Relaxed point defects in CaMgSiO4 (Pnma)

Each is one defect in a periodic cell, named by the atoms that it adds and removes. Nearby atoms may have rearranged, and its site needn't be the most stable one. Unless it was free, the lattice is the bulk crystal's, which may come from another functional.

In in place of one Mg atom (Ca16InMg15O64Si16, charge -1), loosely relaxed in r2SCAN:
112
Lattice="0 -6.3659 -9.6292 0 6.3659 -9.6292 11.0906 -6.3659 0" pbc="T T T"
O 1.574 -0.36 -17.898
Si 0.992 -1.722 -17.197
Mg 5.539 -3.19 -16.863
Si 10.155 -4.694 -16.399
O 9.471 -6.055 -15.783
O 0.556 1.632 -15.675
O 6.132 -4.777 -15.634
O 9.439 -3.422 -15.638
O 0.977 -1.611 -15.581
O 6.364 -1.644 -15.644
O 3.93 -3.481 -15.53
Si 4.667 -4.78 -14.859
Mg 0.052 -3.132 -14.498
Ca 3.097 -1.593 -14.53
Mg 0.038 0.032 -14.464
Ca 8.026 -4.77 -14.31
Si 6.403 -1.635 -14.025
O 7.129 -6.637 -13.367
O 7.106 -0.315 -13.401
O 10.542 -7.908 -13.259
O 7.154 -2.917 -13.327
O 4.689 -4.784 -13.241
O 10.256 -4.777 -13.224
O 4.95 -1.629 -13.227
O 1.673 -2.858 -13.109
O 1.649 -0.247 -13.14
Si 0.912 -1.555 -12.471
Ca 2.418 -4.77 -12.112
Ca 2.486 1.612 -12.14
Ca 8.594 -7.877 -11.984
Mg 5.514 -6.366 -12.04
Mg 5.539 -3.189 -12.02
Mg 5.553 0.001 -12.048
Ca 8.606 -1.519 -11.919
Si 10.205 -4.772 -11.605
O 9.5 -9.628 -10.97
O 9.446 -6.067 -10.941
O 0.422 -4.75 -10.929
O 9.491 -3.462 -10.936
O 0.866 -1.556 -10.852
O 1.041 4.512 -10.887
O 6.382 -7.936 -10.824
O 6.118 -4.78 -10.822
O 6.376 -1.587 -10.818
O 0.582 1.54 -10.835
O 6.091 1.599 -10.842
O 3.906 -6.073 -10.723
O 3.913 -3.473 -10.719
O 3.908 0.287 -10.729
O 3.919 2.906 -10.73
Si 4.651 -4.777 -10.053
Si 4.64 1.595 -10.061
Ca 3.06 -1.591 -9.751
Ca 3.074 -7.953 -9.725
In 10.595 -0.248 -9.672
Mg 11.059 -9.531 -9.647
Mg 11.08 -6.392 -9.632
Ca 8.012 1.621 -9.613
Mg 0.08 3.076 -9.586
Ca 8.042 -4.753 -9.514
Si 6.438 -7.947 -9.205
Si 6.426 -1.574 -9.2
O 7.161 -9.261 -8.545
O 7.18 -6.644 -8.53
O 7.159 -2.885 -8.534
O 7.142 -0.259 -8.533
O 10.116 -10.878 -8.364
O 4.977 -7.943 -8.429
O 10.523 -7.94 -8.411
O 10.224 -4.867 -8.404
O 4.698 -4.782 -8.435
O 4.957 -1.589 -8.428
O 4.7 1.589 -8.442
O 1.625 -2.911 -8.33
O 1.652 -0.303 -8.331
O 1.815 3.417 -8.285
O 10.59 -2.042 -8.115
Si 0.902 -1.596 -7.657
Ca 2.461 -4.814 -7.347
Ca 2.519 1.533 -7.31
Mg 5.562 -6.372 -7.213
Mg 5.551 -3.192 -7.228
Mg 5.554 0.006 -7.223
Ca 8.615 -7.959 -7.115
Ca 8.601 -1.611 -7.108
Si 10.182 -4.797 -6.781
O 9.491 -6.116 -6.073
O 9.413 -3.513 -6.111
O 0.59 1.608 -6.072
O 6.148 -4.779 -6.005
O 0.865 -1.578 -6.038
O 6.378 -1.596 -6.01
O 3.938 -6.088 -5.919
O 3.932 -3.484 -5.938
O 3.946 0.271 -5.901
Si 4.673 -4.78 -5.253
Ca 3.077 -1.613 -4.968
Mg -0.001 -3.161 -4.811
Mg 0.043 0.031 -4.791
Ca 8.074 -4.808 -4.595
Si 6.413 -1.596 -4.393
O 10.396 -4.589 -3.735
O 7.16 -2.887 -3.717
O 10.562 -7.942 -3.559
O 4.695 -4.772 -3.633
O 1.654 -2.944 -3.623
O 4.949 -1.601 -3.619
O 1.686 -0.325 -3.486
Si 0.968 -1.662 -2.855
Mg 5.541 -3.181 -2.407
Si 10.094 -4.571 -2.147
O 8.896 -5.639 -1.975

In in place of one Mg atom (Ca16InMg15O64Si16, atomic moments summing to 0.8 μB), relaxed in r2SCAN:
112
Lattice="0 -6.3659 -9.6292 0 6.3659 -9.6292 11.0906 -6.3659 0" pbc="T T T"
O 1.771 -0.413 -17.772
Si 0.971 -1.724 -17.19
Mg 5.546 -3.18 -16.852
Si 10.157 -4.719 -16.4
O 9.455 -6.063 -15.774
O 9.442 -3.434 -15.675
O 0.554 1.603 -15.678
O 6.141 -4.771 -15.647
O 0.88 -1.668 -15.584
O 6.383 -1.6 -15.635
O 3.932 -3.477 -15.536
Si 4.679 -4.775 -14.87
Ca 3.08 -1.591 -14.545
Mg 0.003 0.006 -14.457
Ca 8.018 -4.772 -14.31
Si 6.426 -1.598 -14.018
O 7.142 -6.644 -13.358
O 7.161 -0.291 -13.361
O 4.709 -4.775 -13.251
O 7.164 -2.901 -13.34
O 10.51 -7.942 -13.239
O 10.243 -4.776 -13.227
O 4.966 -1.596 -13.235
O 1.624 -0.268 -13.151
O 1.637 -2.877 -13.127
Si 0.889 -1.572 -12.473
Ca 2.497 -4.76 -12.173
Ca 2.491 1.589 -12.15
Ca 8.582 -7.897 -11.959
Mg 5.528 -6.37 -12.035
Mg 5.548 -3.183 -12.029
Mg 5.552 -0.001 -12.041
Ca 8.601 -1.598 -11.948
Si 10.204 -4.771 -11.608
O 9.399 -9.741 -10.963
O 0.522 -4.587 -10.979
O 9.453 -6.066 -10.937
O 9.489 -3.458 -10.928
O 0.84 -1.554 -10.853
O 0.963 4.589 -10.877
O 6.38 -7.949 -10.818
O 6.117 -4.782 -10.824
O 6.403 -1.597 -10.824
O 0.584 1.562 -10.846
O 6.118 1.586 -10.84
O 3.904 -6.082 -10.721
O 3.921 -3.469 -10.733
O 3.923 0.274 -10.732
O 3.928 2.887 -10.734
Si 4.647 -4.777 -10.057
Si 4.656 1.581 -10.063
Mg 11.043 -9.464 -9.666
Ca 3.102 -7.992 -9.719
Ca 3.061 -1.599 -9.745
Mg 0.001 0 -9.631
Mg 0.049 3.099 -9.597
Ca 8.031 -4.768 -9.517
Ca 7.99 1.625 -9.542
Si 6.436 -7.947 -9.199
Si 6.445 -1.59 -9.205
O 7.165 -9.253 -8.528
O 7.17 -6.641 -8.53
O 7.172 -2.898 -8.529
O 7.188 -0.285 -8.541
O 10.129 -10.956 -8.386
O 4.975 -7.953 -8.422
O 10.508 -7.928 -8.416
O 4.69 -4.77 -8.438
O 10.252 -4.813 -8.41
O 4.976 -1.584 -8.438
O 4.713 1.582 -8.444
O 1.604 -2.909 -8.334
O 10.57 -1.778 -8.283
O 1.64 -0.3 -8.325
O 1.694 3.374 -8.299
Si 0.889 -1.595 -7.655
Ca 2.491 -4.768 -7.314
Ca 2.511 1.53 -7.303
Mg 5.541 -6.366 -7.221
Mg 5.545 -3.184 -7.233
Mg 5.564 0.003 -7.227
Ca 8.601 -7.955 -7.111
Ca 8.596 -1.606 -7.089
Si 10.203 -4.795 -6.79
O 9.469 -6.098 -6.111
O 9.456 -3.49 -6.135
O 6.126 -4.77 -6.027
O 0.849 -1.591 -6.036
O 6.384 -1.592 -6.011
O 0.582 1.576 -6.022
O 3.931 -6.076 -5.901
O 3.929 -3.466 -5.922
O 3.951 0.277 -5.904
Si 4.667 -4.768 -5.244
Ca 3.074 -1.595 -4.951
Mg 0.001 -3.183 -4.816
Mg -0.001 -0.007 -4.805
Mg 0.001 3.183 -4.816
Ca 8.012 -4.775 -4.717
Si 6.414 -1.592 -4.393
O 10.212 -4.698 -3.679
O 7.161 -2.89 -3.726
O 10.537 -7.969 -3.584
O 4.709 -4.767 -3.627
O 1.651 -2.933 -3.587
O 4.952 -1.596 -3.615
O 1.637 -0.304 -3.487
Si 0.936 -1.648 -2.863
Mg 5.547 -3.186 -2.41
Si 10.121 -4.643 -2.073
O 9.323 -5.953 -1.489
In 0.002 0 -0.002

In in place of one Mg atom (Ca16InMg15O64Si16, charge +1), loosely relaxed in HSE06:
112
Lattice="0 -6.3659 -9.6292 0 6.3659 -9.6292 11.0906 -6.3659 0" pbc="T T T"
O 1.649 -0.32 -17.907
Si 0.933 -1.658 -17.239
Mg 5.548 -3.178 -16.847
Si 10.198 -4.774 -16.398
O 9.473 -6.092 -15.766
O 9.464 -3.468 -15.757
O 0.58 1.584 -15.663
O 6.128 -4.774 -15.648
O 0.877 -1.624 -15.64
O 6.391 -1.59 -15.631
O 3.923 -3.473 -15.542
Si 4.664 -4.776 -14.88
Ca 3.086 -1.594 -14.531
Mg 0.002 0.004 -14.431
Ca 8.017 -4.776 -14.334
Si 6.437 -1.592 -14.016
O 7.163 -6.648 -13.352
O 7.172 -2.9 -13.353
O 7.176 -0.289 -13.352
O 4.705 -4.774 -13.263
O 10.509 -7.956 -13.236
O 10.242 -4.767 -13.227
O 4.978 -1.594 -13.242
O 1.617 -2.899 -13.128
O 1.623 -0.287 -13.138
Si 0.886 -1.588 -12.473
Ca 2.528 -4.758 -12.19
Ca 2.494 1.579 -12.158
Mg 5.543 -6.366 -12.036
Mg 5.55 -3.185 -12.034
Ca 8.584 -1.625 -11.958
Mg 5.549 -0.004 -12.041
Ca 8.59 -7.922 -11.943
Si 10.204 -4.772 -11.61
O 9.442 -9.806 -10.94
O 9.464 -6.07 -10.942
O 0.563 -4.717 -10.888
O 9.49 -3.458 -10.932
O 0.836 -1.585 -10.856
O 0.585 1.581 -10.85
O 0.863 4.755 -10.856
O 6.388 -7.956 -10.81
O 6.11 -4.78 -10.821
O 6.413 -1.598 -10.817
O 6.117 1.588 -10.834
O 3.898 -6.078 -10.724
O 3.916 -3.467 -10.735
O 3.921 0.276 -10.733
O 3.919 2.886 -10.737
Si 4.642 -4.773 -10.061
Si 4.65 1.581 -10.068
Mg 11.076 -9.471 -9.654
Ca 3.127 -7.989 -9.745
Ca 3.07 -1.593 -9.738
Mg 0 0.001 -9.63
Mg 0.018 3.105 -9.609
Ca 8.023 -4.774 -9.525
Ca 7.968 1.622 -9.518
Si 6.443 -7.947 -9.194
Si 6.451 -1.593 -9.2
O 7.173 -9.253 -8.526
O 7.171 -6.642 -8.528
O 7.176 -2.899 -8.527
O 7.195 -0.288 -8.538
O 4.704 1.589 -8.452
O 10.229 -11.123 -8.403
O 4.976 -7.954 -8.428
O 10.508 -7.947 -8.413
O 4.68 -4.769 -8.445
O 10.257 -4.781 -8.405
O 4.982 -1.586 -8.441
O 10.535 -1.646 -8.375
O 1.603 -2.909 -8.33
O 1.628 -0.298 -8.32
O 1.651 3.439 -8.323
Si 0.888 -1.596 -7.652
Ca 2.509 -4.742 -7.306
Ca 2.503 1.555 -7.318
Mg 5.544 -6.362 -7.221
Mg 5.542 -3.181 -7.228
Mg 5.55 -0.001 -7.226
Ca 8.597 -7.946 -7.105
Ca 8.565 -1.608 -7.072
Si 10.207 -4.778 -6.787
O 9.47 -6.08 -6.124
O 9.476 -3.466 -6.136
O 6.115 -4.772 -6.021
O 0.851 -1.6 -6.035
O 6.389 -1.592 -5.999
O 0.584 1.589 -6.026
O 3.915 -6.077 -5.91
O 3.92 -3.467 -5.909
O 3.93 0.282 -5.911
Si 4.656 -4.774 -5.246
Ca 3.077 -1.59 -4.929
Mg 0 -3.184 -4.819
Mg -0.001 -0.004 -4.83
Mg 0 3.182 -4.816
Ca 8.009 -4.773 -4.731
Si 6.429 -1.591 -4.382
O 7.17 -2.894 -3.721
O 10.514 -7.954 -3.601
O 4.702 -4.776 -3.631
O 10.217 -4.744 -3.618
O 4.965 -1.593 -3.614
O 1.625 -2.896 -3.505
O 1.62 -0.275 -3.496
Si 0.894 -1.59 -2.862
Mg 5.546 -3.188 -2.415
Si 10.162 -4.712 -2.019
O 9.438 -6.049 -1.358
In 11.089 -6.363 -0.007

In in place of one Mg atom (Ca16InMg15O64Si16, atomic moments summing to 0.8 μB), relaxed in HSE06:
112
Lattice="0 -6.3659 -9.6292 0 6.3659 -9.6292 11.0906 -6.3659 0" pbc="T T T"
O 1.767 -0.409 -17.78
Si 0.968 -1.716 -17.199
Mg 5.547 -3.18 -16.851
Si 10.155 -4.722 -16.397
O 9.453 -6.063 -15.774
O 9.444 -3.438 -15.676
O 0.55 1.601 -15.679
O 6.135 -4.771 -15.643
O 0.88 -1.671 -15.594
O 6.388 -1.6 -15.63
O 3.929 -3.478 -15.537
Si 4.673 -4.776 -14.874
Ca 3.078 -1.592 -14.545
Mg 0.002 0.005 -14.454
Ca 8.016 -4.77 -14.313
Si 6.429 -1.598 -14.016
O 7.147 -6.645 -13.356
O 7.165 -0.292 -13.362
O 4.702 -4.775 -13.257
O 7.165 -2.898 -13.34
O 10.514 -7.941 -13.236
O 10.237 -4.774 -13.22
O 4.97 -1.597 -13.24
O 1.639 -2.875 -13.124
O 1.625 -0.27 -13.15
Si 0.891 -1.572 -12.475
Ca 2.492 -4.757 -12.173
Ca 2.486 1.59 -12.15
Ca 8.587 -7.902 -11.955
Mg 5.527 -6.369 -12.035
Mg 5.548 -3.183 -12.029
Ca 8.604 -1.597 -11.951
Mg 5.553 -0.001 -12.042
Si 10.199 -4.77 -11.604
O 9.401 -9.748 -10.962
O 0.523 -4.597 -10.973
O 9.449 -6.063 -10.937
O 9.486 -3.459 -10.928
O 0.844 -1.554 -10.857
O 0.966 4.597 -10.882
O 6.383 -7.948 -10.812
O 6.112 -4.782 -10.821
O 6.409 -1.597 -10.818
O 0.578 1.564 -10.849
O 6.113 1.586 -10.837
O 3.898 -6.078 -10.721
O 3.918 -3.471 -10.733
O 3.92 0.276 -10.733
O 3.925 2.885 -10.733
Si 4.644 -4.776 -10.06
Si 4.653 1.58 -10.066
Mg 11.046 -9.468 -9.664
Ca 3.104 -7.992 -9.718
Ca 3.064 -1.598 -9.744
Mg 0.001 0 -9.631
Mg 0.047 3.102 -9.598
Ca 8.029 -4.769 -9.518
Ca 7.988 1.625 -9.543
Si 6.44 -7.946 -9.196
Si 6.449 -1.59 -9.202
O 7.168 -9.251 -8.529
O 7.172 -6.643 -8.529
O 7.175 -2.896 -8.529
O 7.194 -0.289 -8.541
O 10.126 -10.964 -8.381
O 4.979 -7.953 -8.425
O 10.514 -7.93 -8.413
O 4.684 -4.769 -8.444
O 10.249 -4.812 -8.405
O 4.981 -1.585 -8.441
O 4.709 1.581 -8.45
O 1.607 -2.908 -8.334
O 10.57 -1.767 -8.29
O 1.644 -0.303 -8.325
O 1.691 3.381 -8.3
Si 0.894 -1.596 -7.658
Ca 2.488 -4.769 -7.31
Ca 2.505 1.535 -7.306
Mg 5.54 -6.365 -7.22
Mg 5.545 -3.183 -7.233
Mg 5.565 0.002 -7.228
Ca 8.606 -7.956 -7.112
Ca 8.601 -1.609 -7.09
Si 10.201 -4.794 -6.788
O 9.468 -6.096 -6.113
O 9.454 -3.491 -6.138
O 6.123 -4.77 -6.023
O 0.855 -1.593 -6.042
O 6.39 -1.591 -6.005
O 0.579 1.575 -6.026
O 3.928 -6.074 -5.9
O 3.927 -3.469 -5.922
O 3.946 0.278 -5.906
Si 4.664 -4.769 -5.247
Ca 3.076 -1.597 -4.949
Mg 0.001 -3.183 -4.816
Mg 0 -0.006 -4.808
Mg 0.001 3.183 -4.816
Ca 8.015 -4.774 -4.718
Si 6.42 -1.591 -4.388
O 10.212 -4.696 -3.668
O 7.163 -2.889 -3.725
O 10.542 -7.967 -3.583
O 4.705 -4.766 -3.632
O 1.649 -2.929 -3.586
O 4.958 -1.596 -3.619
O 1.64 -0.303 -3.487
Si 0.938 -1.645 -2.865
Mg 5.546 -3.186 -2.411
Si 10.124 -4.65 -2.063
O 9.328 -5.958 -1.48
In 0.003 0 -0.001

In in place of one Mg atom (Ca16InMg15O64Si16, charge -1), relaxed in HSE06:
112
Lattice="0 -6.3659 -9.6292 0 6.3659 -9.6292 11.0906 -6.3659 0" pbc="T T T"
O 1.569 -0.356 -17.901
Si 0.99 -1.717 -17.203
Mg 5.539 -3.191 -16.863
Si 10.153 -4.696 -16.394
O 9.469 -6.056 -15.784
O 0.552 1.632 -15.674
O 6.129 -4.778 -15.632
O 9.438 -3.426 -15.637
O 0.979 -1.613 -15.59
O 6.367 -1.647 -15.64
O 3.928 -3.486 -15.531
Si 4.665 -4.783 -14.864
Mg 0.052 -3.133 -14.498
Ca 3.095 -1.597 -14.531
Mg 0.036 0.033 -14.46
Ca 8.021 -4.768 -14.312
Si 6.404 -1.638 -14.024
O 7.136 -6.64 -13.364
O 7.106 -0.32 -13.404
O 10.546 -7.906 -13.257
O 7.155 -2.917 -13.326
O 4.687 -4.787 -13.248
O 10.248 -4.775 -13.216
O 4.951 -1.632 -13.231
O 1.676 -2.855 -13.106
O 1.65 -0.249 -13.139
Si 0.913 -1.555 -12.473
Ca 2.416 -4.77 -12.114
Ca 2.481 1.611 -12.143
Ca 8.602 -7.877 -11.977
Mg 5.514 -6.366 -12.04
Mg 5.537 -3.19 -12.021
Mg 5.554 0.001 -12.05
Ca 8.607 -1.515 -11.925
Si 10.198 -4.768 -11.601
O 9.507 -9.632 -10.973
O 9.441 -6.062 -10.941
O 0.427 -4.759 -10.928
O 9.483 -3.461 -10.935
O 0.871 -1.558 -10.856
O 1.041 4.523 -10.89
O 6.384 -7.937 -10.818
O 6.112 -4.78 -10.818
O 6.381 -1.586 -10.814
O 0.575 1.543 -10.837
O 6.088 1.599 -10.839
O 3.9 -6.072 -10.723
O 3.908 -3.476 -10.718
O 3.906 0.289 -10.731
O 3.915 2.902 -10.732
Si 4.647 -4.778 -10.056
Si 4.637 1.594 -10.065
Ca 3.062 -1.591 -9.751
Ca 3.071 -7.956 -9.727
In 10.62 -0.236 -9.672
Mg 11.057 -9.537 -9.643
Mg 11.078 -6.393 -9.632
Ca 8.008 1.625 -9.62
Mg 0.075 3.078 -9.587
Ca 8.038 -4.755 -9.515
Si 6.44 -7.946 -9.201
Si 6.431 -1.575 -9.198
O 7.164 -9.259 -8.547
O 7.181 -6.647 -8.527
O 7.162 -2.884 -8.534
O 7.148 -0.263 -8.535
O 10.113 -10.884 -8.356
O 4.979 -7.943 -8.432
O 10.527 -7.941 -8.408
O 10.219 -4.866 -8.398
O 4.691 -4.783 -8.441
O 4.964 -1.591 -8.432
O 4.696 1.588 -8.449
O 1.627 -2.911 -8.331
O 1.654 -0.306 -8.332
O 1.815 3.425 -8.285
O 10.589 -2.028 -8.121
Si 0.906 -1.598 -7.662
Ca 2.457 -4.811 -7.343
Ca 2.516 1.538 -7.315
Mg 5.561 -6.373 -7.212
Mg 5.552 -3.192 -7.227
Mg 5.558 0.006 -7.225
Ca 8.62 -7.959 -7.115
Ca 8.601 -1.619 -7.1
Si 10.179 -4.795 -6.778
O 9.491 -6.112 -6.071
O 9.41 -3.516 -6.11
O 0.587 1.606 -6.079
O 6.143 -4.78 -6.002
O 0.871 -1.581 -6.045
O 6.383 -1.596 -6.003
O 3.934 -6.087 -5.919
O 3.931 -3.486 -5.938
O 3.944 0.272 -5.907
Si 4.669 -4.781 -5.255
Ca 3.08 -1.614 -4.964
Mg 11.088 -9.525 -4.81
Mg 0.047 0.034 -4.794
Ca 8.073 -4.811 -4.586
Si 6.419 -1.595 -4.388
O 10.407 -4.584 -3.723
O 7.166 -2.883 -3.714
O 10.565 -7.937 -3.559
O 4.69 -4.773 -3.638
O 1.651 -2.938 -3.619
O 4.955 -1.602 -3.621
O 1.687 -0.324 -3.486
Si 0.967 -1.656 -2.855
Mg 5.542 -3.183 -2.408
Si 10.099 -4.578 -2.138
O 8.898 -5.64 -1.979

Ru in place of one Mg atom (Ca16Mg15O64RuSi16), loosely relaxed in r2SCAN:
112
Lattice="0 -6.3659 -9.6292 0 6.3659 -9.6292 11.0906 -6.3659 0" pbc="T T T"
O 1.668 -0.329 -17.867
Si 0.91 -1.644 -17.243
Mg 5.545 -3.185 -16.856
Si 10.217 -4.771 -16.421
O 9.483 -6.083 -15.769
O 9.472 -3.466 -15.762
O 0.591 1.587 -15.653
O 6.128 -4.777 -15.647
O 0.865 -1.622 -15.629
O 6.396 -1.592 -15.634
O 3.927 -3.469 -15.541
Si 4.663 -4.775 -14.873
Ca 3.075 -1.592 -14.546
Mg 0.008 -0.003 -14.444
Ca 8.033 -4.774 -14.34
Si 6.442 -1.591 -14.015
O 7.167 -6.647 -13.355
O 4.706 -4.773 -13.254
O 7.176 -2.899 -13.347
O 7.173 -0.283 -13.345
O 10.514 -7.954 -13.237
O 10.245 -4.776 -13.231
O 4.975 -1.591 -13.244
O 1.628 -2.898 -13.132
O 1.628 -0.283 -13.136
Si 0.892 -1.59 -12.467
Ca 2.495 -4.775 -12.151
Ca 2.489 1.591 -12.145
Mg 5.551 -6.365 -12.036
Mg 5.551 -3.182 -12.039
Mg 5.55 0.002 -12.037
Ca 8.6 -7.944 -11.937
Ca 8.608 -1.598 -11.914
Si 10.203 -4.78 -11.61
O 9.449 -9.805 -10.944
O 9.468 -6.086 -10.941
O 0.572 -4.695 -10.903
O 9.469 -3.475 -10.938
O 6.394 -7.956 -10.823
O 6.13 -4.771 -10.83
O 0.849 -1.584 -10.848
O 6.391 -1.592 -10.819
O 0.581 1.584 -10.843
O 6.127 1.593 -10.827
O 0.841 4.722 -10.844
O 3.93 -6.081 -10.731
O 3.927 -3.466 -10.729
O 3.925 0.287 -10.729
O 3.925 2.903 -10.728
Si 4.663 -4.773 -10.061
Si 4.659 1.596 -10.058
Ca 3.048 -7.948 -9.743
Ca 3.061 -1.588 -9.746
Ru 0.005 -6.364 -9.629
Mg 0 -3.164 -9.637
Mg -0.001 0.001 -9.63
Mg 0.005 3.165 -9.627
Ca 8.032 -4.779 -9.517
Ca 8.045 1.582 -9.518
Si 6.433 -7.961 -9.204
Si 6.429 -1.593 -9.2
O 7.167 -9.269 -8.534
O 7.167 -6.653 -8.533
O 7.165 -2.9 -8.533
O 7.163 -0.286 -8.532
O 10.251 -11.09 -8.417
O 4.965 -7.959 -8.435
O 10.511 -7.95 -8.419
O 4.702 -4.774 -8.443
O 10.242 -4.785 -8.414
O 10.521 -1.668 -8.36
O 4.961 -1.593 -8.432
O 4.698 1.589 -8.439
O 1.623 -2.892 -8.325
O 1.623 -0.283 -8.321
O 1.64 3.437 -8.319
Si 0.888 -1.588 -7.651
Ca 2.486 -4.768 -7.349
Ca 2.492 1.578 -7.326
Mg 5.543 -6.369 -7.225
Mg 5.542 -3.183 -7.223
Mg 5.543 -0.001 -7.225
Ca 8.604 -7.958 -7.118
Ca 8.598 -1.592 -7.111
Si 10.2 -4.779 -6.795
O 9.462 -6.084 -6.125
O 9.465 -3.47 -6.132
O 6.119 -4.774 -6.019
O 0.848 -1.59 -6.031
O 6.386 -1.593 -6.007
O 0.578 1.587 -6.026
O 3.92 -6.083 -5.917
O 3.916 -3.466 -5.915
O 3.926 0.282 -5.907
Si 4.651 -4.775 -5.248
Ca 3.06 -1.593 -4.922
Mg 11.082 -6.363 -4.817
Mg 0 -3.184 -4.819
Mg 0.001 3.182 -4.817
Ca 8.018 -4.774 -4.715
Si 6.43 -1.591 -4.389
O 7.166 -2.897 -3.721
O 10.503 -7.957 -3.611
O 4.698 -4.774 -3.628
O 10.227 -4.746 -3.633
O 4.964 -1.588 -3.615
O 1.618 -2.9 -3.502
O 1.609 -0.283 -3.493
Si 0.876 -1.595 -2.84
Mg 5.548 -3.181 -2.407
Si 10.183 -4.723 -2.019
O 9.429 -6.04 -1.392

Ru in place of one Mg atom (Ca16Mg15O64RuSi16, charge +2, atomic moments summing to 1.9 μB), loosely relaxed in r2SCAN:
112
Lattice="0 -6.3659 -9.6292 0 6.3659 -9.6292 11.0906 -6.3659 0" pbc="T T T"
O 1.571 -0.275 -17.975
Si 0.916 -1.634 -17.246
Mg 5.542 -3.176 -16.846
Si 10.251 -4.841 -16.41
O 9.495 -3.515 -15.86
O 9.506 -6.131 -15.762
O 6.127 -4.777 -15.655
O 0.884 -1.595 -15.654
O 0.617 1.559 -15.655
O 6.394 -1.584 -15.637
O 3.92 -3.467 -15.545
Si 4.663 -4.773 -14.881
Ca 3.096 -1.594 -14.521
Ca 8.021 -4.784 -14.356
Mg 0.013 -0.005 -14.406
Si 6.445 -1.59 -14.02
O 7.174 -6.65 -13.353
O 7.186 -2.904 -13.361
O 4.712 -4.771 -13.261
O 7.183 -0.285 -13.342
O 10.51 -7.968 -13.234
O 10.258 -4.754 -13.245
O 4.984 -1.596 -13.24
O 1.605 -2.92 -13.124
O 1.625 -0.298 -13.126
Si 0.886 -1.601 -12.463
Ca 2.558 -4.757 -12.198
Ca 2.501 1.579 -12.157
Mg 5.558 -6.363 -12.036
Mg 5.554 -3.184 -12.039
Mg 5.544 -0.005 -12.042
Ca 8.592 -7.938 -11.932
Ca 8.562 -1.638 -11.936
Si 10.218 -4.769 -11.622
O 9.48 -6.072 -10.955
O 9.475 -9.842 -10.903
O 9.505 -3.453 -10.936
O 6.39 -7.958 -10.818
O 0.569 -4.818 -10.842
O 6.121 -4.774 -10.829
O 0.84 -1.608 -10.844
O 6.405 -1.596 -10.821
O 0.595 1.591 -10.844
O 6.128 1.585 -10.833
O 0.763 4.924 -10.811
O 3.911 -6.077 -10.73
O 3.918 -3.465 -10.734
O 3.923 0.278 -10.733
O 3.926 2.888 -10.738
Si 4.655 -4.769 -10.06
Si 4.657 1.581 -10.062
Ca 3.143 -7.98 -9.769
Mg 0.016 -3.097 -9.657
Ca 3.072 -1.585 -9.733
Mg 11.077 -3.269 -9.606
Mg 0.001 0 -9.631
Ca 8.021 -4.781 -9.53
Ca 7.949 1.614 -9.492
Si 6.436 -7.948 -9.2
Si 6.438 -1.597 -9.202
O 10.328 -11.291 -8.452
O 7.167 -9.255 -8.524
O 7.17 -6.645 -8.529
O 7.175 -2.901 -8.528
O 7.182 -0.29 -8.532
O 4.965 -7.951 -8.429
O 10.498 -7.958 -8.418
O 4.688 -4.771 -8.441
O 10.253 -4.759 -8.418
O 4.972 -1.592 -8.433
O 10.522 -1.551 -8.42
O 4.703 1.592 -8.444
O 1.618 3.475 -8.358
O 1.588 -2.914 -8.327
O 1.612 -0.295 -8.307
Si 0.874 -1.598 -7.641
Ca 2.531 -4.729 -7.326
Ca 2.501 1.572 -7.33
Mg 5.549 -6.361 -7.22
Mg 5.539 -3.182 -7.223
Mg 5.534 -0.003 -7.226
Ca 8.592 -7.946 -7.105
Ca 8.535 -1.61 -7.064
Si 10.207 -4.765 -6.799
O 9.468 -6.068 -6.136
O 9.488 -3.447 -6.138
O 6.108 -4.77 -6.022
O 0.835 -1.613 -6.018
O 6.381 -1.595 -6.002
O 0.583 1.601 -6.028
O 3.909 -6.081 -5.92
O 3.907 -3.462 -5.901
O 3.919 0.284 -5.909
Si 4.647 -4.776 -5.243
Mg 11.08 -6.361 -4.856
Ca 3.071 -1.582 -4.906
Mg 0.001 -3.183 -4.817
Mg 0.001 3.183 -4.817
Ca 7.996 -4.772 -4.741
Si 6.43 -1.593 -4.381
O 7.173 -2.899 -3.717
O 10.476 -7.925 -3.608
O 4.699 -4.782 -3.626
O 10.209 -4.772 -3.608
O 4.966 -1.589 -3.607
O 1.586 -0.236 -3.499
O 1.597 -2.852 -3.403
Si 0.841 -1.527 -2.853
Mg 5.55 -3.19 -2.416
Si 10.176 -4.732 -2.017
O 9.522 -6.091 -1.287
Ru 0.002 -0.001 0
